Relaxed structures from a DFT study of one added water molecule (whole or as two hydroxyls) in amorphous In-Ga-Zn oxide (In:Ga:Zn = 2:1:2)

They can include metastable forms and reference structures, such as a clean host or a free molecule. Learned potentials proposed many of the starting structures, and made any amorphous part.

A periodic cell (Ga14H2In28O92Zn28), relaxed in r2SCAN:
164
Lattice="12.7228 0 0 0 12.7228 0 0 0 12.7228" pbc="T T T"
Zn 5.966 5.715 0.006
O 4.908 8.996 0.218
Zn 8.935 0.881 0.285
Ga 4.645 10.9 0.272
In 8.164 3.735 0.382
Zn 0.834 6.728 0.374
Ga 1.875 12.507 0.408
O 5.326 0.852 0.491
O 12.566 2.668 0.542
O 3.398 3.681 0.6
In 8.595 7.016 0.576
O 7.765 9.134 0.551
Ga 1.704 2.744 0.695
H 12.218 4.728 0.713
O 2.901 11.016 0.737
Zn 1.304 9.642 0.79
O 7.977 12.022 0.891
Ga 11.397 12.245 1.103
O 6.276 4.183 1.21
O 9.357 5.153 1.214
O 12.463 8.234 1.208
O 10.535 10.565 1.269
O 12.436 5.348 1.432
O 0.436 11.907 1.439
O 2.335 1.194 1.485
In 4.956 2.636 1.538
O 6.578 6.828 1.509
Ga 8.681 10.482 1.457
O 2.565 6.868 1.613
O 7.908 2.011 1.723
O 10.456 0.799 2.041
H 0.358 4.82 1.993
Zn 3.129 5.082 1.965
O 5.404 10.975 2.012
In 6.498 0.151 2.125
In 5.983 8.8 2.067
Zn 11.695 2.352 2.223
O 1.569 3.901 2.389
O 9.682 7.654 2.362
Ga 11.507 7.903 2.723
O 1.792 9.538 2.781
Zn 1.223 0.1 3.038
Zn 3.583 10.707 2.975
In 9.942 5.407 3.147
Ga 2.647 7.929 3.112
O 5.139 1.557 3.31
O 8.684 10.288 3.303
O 10.56 3.417 3.428
O 4.371 4.934 3.404
In 6.299 5.795 3.377
O 4.277 8.754 3.445
In 9.009 1.865 3.515
O 0.256 1.72 3.688
O 11.664 6.396 3.737
O 6.845 8.011 3.826
Zn 10.578 10.881 3.794
O 7.547 0.307 3.954
Ga 1.376 3.159 4.024
Zn 8.726 8.322 3.95
O 11.679 9.213 4.004
O 12.255 11.863 3.986
O 2.774 12.094 4.034
O 8.122 5.277 4.161
Zn 0.69 10.308 4.17
Zn 3.622 1.066 4.545
O 2.129 7.062 4.691
Zn 6.295 1.604 5.005
Zn 0.276 6.123 5.037
Zn 3.521 5.557 5.052
O 5.887 10.609 5.131
In 7.834 11.309 5.075
O 10.148 1.46 5.229
O 2.585 2.557 5.248
O 0.393 4.224 5.199
In 12.031 0.698 5.328
Zn 11.236 3.424 5.346
O 5.333 6.322 5.446
In 5.539 8.493 5.391
O 7.752 2.729 5.459
O 9.445 7.746 5.603
O 9.795 10.766 5.638
Zn 8.355 4.552 5.96
In 11.15 8.829 6.026
O 4.943 0.718 6.071
O 0.863 10.041 6.086
In 4.368 11.318 6.36
O 10.191 4.488 6.521
O 12.63 7.369 6.491
In 1.904 8.31 6.5
O 3.858 9.12 6.622
Zn 8.846 1.687 6.701
O 2.764 5.17 6.831
O 12.358 2.25 6.934
O 8.051 12.551 6.877
In 1.453 3.435 7.009
Zn 8.289 7.373 7.019
O 11.848 12.362 7.072
In 5.588 5.299 7.233
O 6.687 8.534 7.228
O 2.89 12.291 7.372
O 7.623 5.61 7.554
In 1.011 11.524 7.622
In 9.955 11.492 7.631
O 5.19 3.379 7.772
In 4.179 1.433 7.945
O 10.723 9.566 7.895
O 5.416 11.044 8.243
O 9.896 1.946 8.32
O 0.099 4.742 8.334
Zn 12.678 6.671 8.291
Ga 6.918 12.134 8.312
In 10.79 3.901 8.398
Ga 11.729 1.152 8.487
Ga 2.928 6.001 8.501
O 4.639 6.618 8.511
O 1.815 7.505 8.495
O 2.421 2.423 8.587
In 4.919 8.715 8.615
O 6.204 0.972 8.948
Zn 7.694 9.195 8.905
O 8.982 7.683 9.014
O 8.245 11.023 9.016
O 0.636 0.409 9.103
Zn 6.393 3.013 9.204
O 0.473 10.335 9.187
O 10.729 12.426 9.417
O 8.102 3.672 9.518
Ga 10.472 8.751 9.484
In 8.261 5.74 9.747
O 11.973 7.681 9.847
O 3.409 9.591 9.784
Zn 4.064 11.356 9.796
O 2.539 5.004 9.932
O 10.316 5.286 9.871
O 3.799 0.522 9.997
O 11.891 2.606 9.961
Ga 2.041 1.208 10.108
O 6.395 8.523 10.112
Zn 8.931 2.057 10.164
In 1.456 8.907 10.241
In 0.724 4.042 10.268
In 12.409 11.729 10.611
Zn 9.261 11.787 10.638
O 10.184 10.014 10.824
O 5.504 2.883 10.978
Ga 11.29 6.31 10.997
O 8.04 0.527 11.056
In 5.84 0.757 11.162
In 3.828 4.036 11.23
O 1.416 0.004 11.437
O 1.977 2.709 11.381
O 5.483 11.309 11.425
O 0.069 5.512 11.609
Zn 6.494 9.416 11.714
Zn 11.431 2.045 11.812
O 7.711 5.694 11.78
O 4.384 5.959 11.833
O 0.222 10.12 11.894
O 9.529 2.55 12.044
O 10.255 7.404 12.038
O 11.098 0.051 12.075
O 1.875 8.08 12.081
Zn 3.656 7.564 12.466
In 11.191 9.211 12.497

A periodic cell (Ga14H2In28O92Zn28), relaxed in HSE06:
164
Lattice="12.7228 0 0 0 12.7228 0 0 0 12.7228" pbc="T T T"
O 4.894 8.998 0.232
Zn 8.922 0.879 0.295
Ga 4.635 10.902 0.286
In 8.193 3.727 0.405
Zn 0.821 6.742 0.373
Ga 1.852 12.497 0.396
O 5.349 0.84 0.488
O 12.566 2.679 0.547
O 3.4 3.655 0.616
In 8.597 7.024 0.578
O 7.745 9.131 0.575
Ga 1.7 2.737 0.701
H 12.244 4.725 0.715
O 2.89 11.019 0.726
Zn 1.284 9.647 0.792
O 7.971 12.018 0.912
O 6.284 4.131 1.09
Ga 11.382 12.233 1.08
O 9.349 5.167 1.22
O 12.443 8.244 1.208
O 10.517 10.557 1.232
O 12.472 5.34 1.431
O 0.417 11.897 1.426
O 2.306 1.179 1.471
In 4.982 2.62 1.503
O 6.577 6.814 1.532
Ga 8.675 10.478 1.466
O 2.562 6.866 1.621
O 7.923 2.015 1.744
O 10.457 0.788 2.023
H 0.396 4.812 1.983
Zn 3.147 5.075 1.971
O 5.396 10.975 2.017
In 6.496 0.144 2.131
In 5.966 8.79 2.064
Zn 11.68 2.345 2.222
O 1.582 3.897 2.397
O 9.671 7.658 2.365
Ga 11.491 7.911 2.722
O 1.784 9.531 2.787
Zn 1.204 0.107 3.019
Zn 3.565 10.709 2.972
In 9.928 5.408 3.148
Ga 2.649 7.931 3.112
O 5.147 1.571 3.289
O 8.694 10.301 3.311
O 10.537 3.422 3.424
O 4.397 4.995 3.409
In 6.301 5.861 3.432
O 4.274 8.757 3.445
In 9.007 1.86 3.527
O 0.24 1.726 3.694
O 11.642 6.399 3.729
O 6.827 8.036 3.834
Zn 10.582 10.88 3.826
Zn 8.715 8.335 3.947
O 7.542 0.302 3.952
Ga 1.365 3.157 4.025
O 11.669 9.203 4.024
O 12.257 11.863 3.996
O 2.76 12.112 4.005
O 8.118 5.293 4.164
Zn 0.687 10.306 4.187
Zn 3.626 1.062 4.539
O 2.131 7.076 4.697
Zn 6.293 1.61 4.998
Zn 0.27 6.132 5.023
Zn 3.53 5.586 5.066
In 7.837 11.324 5.082
O 10.165 1.451 5.215
O 2.572 2.551 5.239
O 0.396 4.23 5.198
O 5.903 10.613 5.169
In 12.039 0.696 5.33
Zn 11.242 3.425 5.335
O 7.773 2.717 5.442
In 5.538 8.511 5.408
O 5.341 6.34 5.481
O 9.413 7.744 5.607
O 9.775 10.758 5.652
Zn 8.363 4.542 5.958
In 11.118 8.789 6.024
O 4.941 0.719 6.07
O 0.927 10.057 6.092
In 4.393 11.316 6.395
O 10.197 4.468 6.528
O 12.632 7.382 6.482
In 1.911 8.316 6.503
O 3.868 9.116 6.633
Zn 8.872 1.682 6.697
O 2.763 5.161 6.835
O 12.368 2.247 6.93
O 8.068 12.556 6.88
In 1.463 3.426 7.001
Zn 8.268 7.366 7.036
O 11.865 12.36 7.064
O 6.669 8.524 7.242
In 5.592 5.301 7.253
O 2.902 12.281 7.367
O 7.62 5.593 7.559
In 1.025 11.529 7.623
In 9.978 11.477 7.628
O 5.205 3.374 7.738
In 4.185 1.429 7.943
O 10.738 9.555 7.882
O 5.443 11.047 8.25
O 9.909 1.967 8.331
O 0.117 4.74 8.337
Zn 12.686 6.674 8.28
Ga 6.94 12.142 8.313
In 10.83 3.898 8.388
Ga 11.739 1.154 8.486
Ga 2.918 5.988 8.501
O 4.629 6.602 8.522
O 1.821 7.502 8.486
O 2.432 2.411 8.564
In 4.912 8.69 8.621
Zn 7.68 9.203 8.91
O 6.203 0.963 8.953
O 8.971 7.684 9.014
O 8.266 11.025 8.999
O 0.643 0.411 9.096
Zn 6.356 3.012 9.216
O 0.501 10.346 9.19
O 10.748 12.418 9.398
Ga 10.465 8.745 9.471
O 8.051 3.68 9.573
In 8.277 5.73 9.746
O 11.955 7.67 9.83
O 3.414 9.584 9.767
Zn 4.091 11.346 9.793
O 2.541 4.992 9.934
O 10.32 5.276 9.85
O 3.795 0.513 9.983
O 11.909 2.611 9.96
Ga 2.049 1.213 10.098
O 6.377 8.551 10.113
Zn 8.921 2.077 10.175
In 1.473 8.916 10.235
In 0.725 4.052 10.277
In 12.425 11.734 10.599
Zn 9.278 11.797 10.621
O 10.173 9.997 10.81
O 5.432 2.85 10.955
Ga 11.279 6.309 10.985
O 8.037 0.528 11.059
In 5.835 0.753 11.158
In 3.811 4.041 11.255
O 1.41 0.015 11.428
O 1.972 2.715 11.377
O 5.467 11.314 11.442
O 0.051 5.513 11.602
Zn 6.471 9.417 11.727
Zn 11.437 2.044 11.814
O 7.73 5.759 11.765
O 4.37 5.945 11.872
O 0.211 10.122 11.881
O 10.268 7.401 12.049
O 11.104 0.044 12.054
O 9.531 2.551 12.056
O 1.865 8.085 12.068
Zn 3.638 7.555 12.488
In 11.189 9.213 12.475
Zn 5.994 5.722 12.707

A periodic cell (Ga14H2In28O92Zn28), relaxed in r2SCAN:
164
Lattice="12.7228 0 0 0 12.7228 0 0 0 12.7228" pbc="T T T"
O 1.343 5.072 0.042
Zn 5.916 5.609 0.053
Zn 9.092 0.796 0.156
In 8.157 3.657 0.224
O 4.89 9.161 0.269
Ga 4.731 11.195 0.321
O 5.267 0.571 0.402
Ga 1.91 0.049 0.473
O 6.117 3.682 0.457
O 12.604 2.508 0.553
O 3.469 3.855 0.646
Zn 1.151 6.869 0.613
In 8.532 6.984 0.6
O 7.727 9.074 0.599
Ga 1.605 3.188 0.729
Zn 1.434 9.832 0.739
O 2.966 11.253 0.821
O 8.068 11.978 0.871
Ga 11.41 12.126 1.091
O 9.204 5.079 1.235
O 12.477 8.075 1.197
O 2.487 1.518 1.378
In 4.61 2.347 1.389
O 10.592 10.404 1.373
Ga 8.709 10.415 1.451
O 0.482 12.057 1.456
O 7.99 1.934 1.623
O 6.463 6.702 1.581
O 2.853 7.006 1.685
In 6.623 0.199 2.088
O 10.553 0.686 2.097
Zn 3.164 5.151 2.083
In 5.951 8.808 2.058
O 5.503 11.04 2.059
Zn 11.771 2.297 2.208
O 9.625 7.573 2.408
O 1.591 4.026 2.488
Ga 11.467 7.817 2.685
O 1.772 9.61 2.741
Zn 3.645 10.829 2.944
Zn 1.142 -0.001 3.175
O 5.16 1.534 3.229
In 9.85 5.334 3.152
Ga 2.7 8.06 3.156
In 9.145 1.719 3.343
O 8.66 10.281 3.312
O 10.561 3.358 3.354
O 4.413 4.925 3.506
O 11.736 6.185 3.455
O 4.295 8.913 3.511
In 6.256 5.913 3.564
O 0.252 1.679 3.736
O 6.822 8.05 3.839
Zn 10.569 10.799 3.763
O 7.575 0.383 3.982
Ga 1.35 3.159 4.011
Zn 8.71 8.332 3.982
O 11.656 9.101 3.994
O 12.215 11.809 4.042
O 2.788 12.151 4.036
O 8.061 5.187 4.193
Zn 0.636 10.224 4.173
Zn 3.624 1.127 4.518
O 2.103 7.125 4.663
Zn 0.21 6.122 4.935
Zn 6.268 1.671 4.953
Zn 3.474 5.609 5.055
In 7.842 11.339 5.069
O 10.022 1.504 5.228
O 0.335 4.221 5.174
O 5.892 10.684 5.169
In 11.908 0.691 5.345
O 2.567 2.581 5.254
Zn 11.186 3.426 5.275
In 5.53 8.592 5.421
O 5.287 6.418 5.513
O 9.408 7.699 5.624
O 9.798 10.733 5.646
O 7.388 2.817 5.929
Zn 8.283 4.52 6.013
In 11.099 8.826 6.041
O 4.893 0.765 6.058
O 0.78 10.049 6.102
In 4.315 11.378 6.34
O 10.146 4.529 6.41
O 12.585 7.348 6.41
In 1.862 8.337 6.468
O 3.811 9.182 6.608
Zn 8.705 1.68 6.717
O 2.713 5.21 6.807
O 12.257 2.251 6.91
In 1.382 3.454 6.92
O 8.048 12.502 6.89
Zn 8.253 7.357 7.068
O 11.788 12.364 7.094
In 5.493 5.274 7.234
O 6.678 8.569 7.242
O 2.796 12.337 7.32
O 7.521 5.586 7.624
In 0.945 11.519 7.665
In 9.919 11.451 7.672
In 4.029 1.463 7.901
O 4.96 3.429 7.908
O 10.72 9.531 7.93
O 0.047 4.78 8.181
Zn 12.623 6.704 8.241
O 5.365 11.07 8.222
O 9.766 1.998 8.307
In 10.782 3.901 8.263
Ga 6.887 12.123 8.304
Ga 11.667 1.146 8.509
Ga 2.852 6.079 8.451
O 4.573 6.65 8.482
O 1.734 7.583 8.455
O 2.251 2.497 8.585
In 4.896 8.737 8.593
O 6.172 0.983 8.918
O 8.904 7.697 9.021
Zn 7.661 9.217 8.963
O 0.595 0.397 9.142
Zn 6.309 2.994 9.131
O 8.207 11.039 9.073
O 0.404 10.345 9.253
O 10.679 12.435 9.425
Ga 10.435 8.682 9.502
O 10.086 5.315 9.604
O 3.37 9.605 9.735
O 11.815 2.593 9.808
In 8.061 5.74 9.753
Zn 4.014 11.362 9.774
O 3.745 0.535 9.915
O 2.335 5.234 9.938
O 11.913 7.548 9.886
O 7.798 3.642 9.975
In 0.755 3.903 9.981
Zn 8.926 2.044 10.115
O 6.335 8.509 10.119
Ga 2 1.203 10.156
In 1.453 8.932 10.258
Zn 9.286 11.747 10.712
In 12.367 11.777 10.681
Ga 11.055 6.158 10.897
O 10.151 9.905 10.855
O 8.011 0.539 11.048
O 5.167 2.836 10.961
In 5.855 0.675 11.061
O 1.965 2.757 11.31
In 3.551 4.292 11.314
O 5.458 11.283 11.34
O 12.099 4.783 11.392
O 1.423 12.72 11.485
H 5.704 3.201 11.739
O 4.472 6.096 11.71
Zn 6.398 9.421 11.716
Zn 11.44 2.91 11.813
O 7.652 5.8 11.794
O 9.593 2.532 11.972
O 0.195 10.152 11.968
O 10.242 7.291 12.081
O 1.971 8.234 12.129
O 10.851 12.478 12.11
H 0.46 4.992 12.269
Zn 3.771 7.674 12.427
In 11.228 9.097 12.487

A periodic cell (Ga14H2In28O92Zn28), relaxed in HSE06:
164
Lattice="12.7228 0 0 0 12.7228 0 0 0 12.7228" pbc="T T T"
Zn 5.942 5.609 0.032
O 1.335 5.071 0.056
Zn 9.092 0.788 0.16
In 8.156 3.627 0.303
O 4.88 9.164 0.278
Ga 4.723 11.199 0.33
O 5.28 0.583 0.403
O 6.125 3.674 0.449
Ga 1.9 0.054 0.457
O 12.595 2.537 0.559
Zn 1.141 6.879 0.612
In 8.53 6.992 0.587
O 7.717 9.079 0.615
Ga 1.598 3.192 0.745
O 3.467 3.843 0.651
Zn 1.428 9.838 0.733
O 2.957 11.263 0.805
O 8.063 11.981 0.899
Ga 11.398 12.117 1.075
O 9.18 5.092 1.24
O 12.455 8.074 1.199
O 2.481 1.519 1.354
In 4.604 2.338 1.379
O 10.579 10.402 1.355
O 0.467 12.075 1.435
Ga 8.703 10.416 1.465
O 6.462 6.709 1.58
O 7.987 1.929 1.66
O 2.83 7.012 1.695
In 6.615 0.198 2.096
O 10.54 0.687 2.069
Zn 3.165 5.153 2.08
In 5.938 8.807 2.055
O 5.492 11.047 2.058
Zn 11.752 2.297 2.207
O 9.615 7.573 2.4
O 1.602 4.018 2.5
Ga 11.45 7.82 2.686
O 1.759 9.611 2.74
Zn 3.625 10.835 2.94
In 9.836 5.332 3.147
Zn 1.119 0.015 3.152
O 5.159 1.539 3.215
Ga 2.693 8.072 3.159
O 8.665 10.282 3.323
In 9.151 1.689 3.358
O 10.527 3.357 3.354
O 4.416 4.975 3.506
O 11.704 6.195 3.471
O 4.287 8.922 3.507
In 6.254 5.933 3.562
O 0.233 1.69 3.739
O 6.796 8.061 3.836
Zn 10.568 10.789 3.79
O 7.575 0.361 3.98
Ga 1.339 3.158 4.019
Zn 8.689 8.321 3.968
O 11.646 9.091 4.012
O 12.21 11.812 4.04
O 2.764 12.173 3.998
O 8.057 5.227 4.192
Zn 0.628 10.226 4.188
Zn 3.621 1.116 4.521
O 2.102 7.148 4.674
Zn 0.202 6.13 4.937
Zn 6.268 1.657 4.954
Zn 3.48 5.642 5.065
In 7.844 11.338 5.079
O 10.052 1.474 5.214
O 0.334 4.227 5.177
O 5.905 10.678 5.2
O 2.547 2.57 5.253
Zn 11.186 3.417 5.271
In 11.931 0.683 5.352
In 5.525 8.592 5.426
O 5.297 6.42 5.53
O 9.372 7.695 5.623
O 9.783 10.715 5.661
O 7.448 2.793 5.865
Zn 8.283 4.519 6.002
In 11.057 8.787 6.04
O 4.889 0.759 6.061
O 0.854 10.072 6.103
O 10.145 4.497 6.424
O 12.582 7.368 6.409
In 4.349 11.367 6.383
In 1.868 8.347 6.477
O 3.825 9.173 6.619
Zn 8.742 1.671 6.71
O 2.71 5.207 6.81
O 12.27 2.239 6.904
In 1.382 3.454 6.917
O 8.068 12.498 6.892
Zn 8.225 7.352 7.077
O 11.809 12.354 7.087
In 5.49 5.282 7.248
O 6.658 8.562 7.248
O 2.817 12.321 7.323
O 7.51 5.577 7.625
In 9.947 11.438 7.669
In 0.963 11.523 7.667
In 4.024 1.463 7.89
O 4.986 3.416 7.861
O 10.736 9.518 7.921
O 0.051 4.772 8.185
Zn 12.627 6.701 8.234
O 5.402 11.075 8.233
O 9.785 1.993 8.317
In 10.791 3.893 8.268
Ga 6.919 12.13 8.312
Ga 11.678 1.147 8.508
Ga 2.845 6.068 8.452
O 4.563 6.639 8.492
O 1.739 7.579 8.451
O 2.261 2.49 8.558
In 4.893 8.718 8.597
O 6.191 0.971 8.942
O 8.897 7.695 9.018
Zn 7.653 9.219 8.962
O 0.605 0.401 9.133
Zn 6.29 2.98 9.135
O 8.236 11.036 9.06
O 0.438 10.357 9.259
O 10.709 12.417 9.41
Ga 10.429 8.673 9.492
O 10.094 5.307 9.601
In 8.08 5.724 9.748
O 3.379 9.613 9.714
O 11.825 2.597 9.807
Zn 4.049 11.367 9.769
O 3.75 0.544 9.897
O 7.794 3.65 9.935
O 2.348 5.207 9.931
O 11.897 7.538 9.871
In 0.753 3.907 9.986
Ga 2.009 1.209 10.14
Zn 8.915 2.063 10.129
O 6.319 8.545 10.119
In 1.48 8.945 10.247
Zn 9.313 11.746 10.698
In 12.386 11.779 10.675
Ga 11.055 6.16 10.892
O 10.145 9.88 10.85
O 5.166 2.839 10.964
O 8.019 0.536 11.057
In 5.871 0.673 11.07
O 1.966 2.76 11.291
In 3.543 4.287 11.328
O 12.106 4.794 11.384
O 5.451 11.299 11.357
O 1.424 0.007 11.47
H 5.705 3.201 11.734
O 4.452 6.08 11.743
Zn 6.386 9.427 11.729
Zn 11.428 2.931 11.814
O 7.654 5.847 11.769
O 9.578 2.548 11.997
O 0.182 10.156 11.967
O 10.255 7.285 12.091
O 1.962 8.237 12.112
O 10.852 12.466 12.093
H 0.464 4.988 12.278
Zn 3.758 7.668 12.448
In 11.225 9.098 12.479
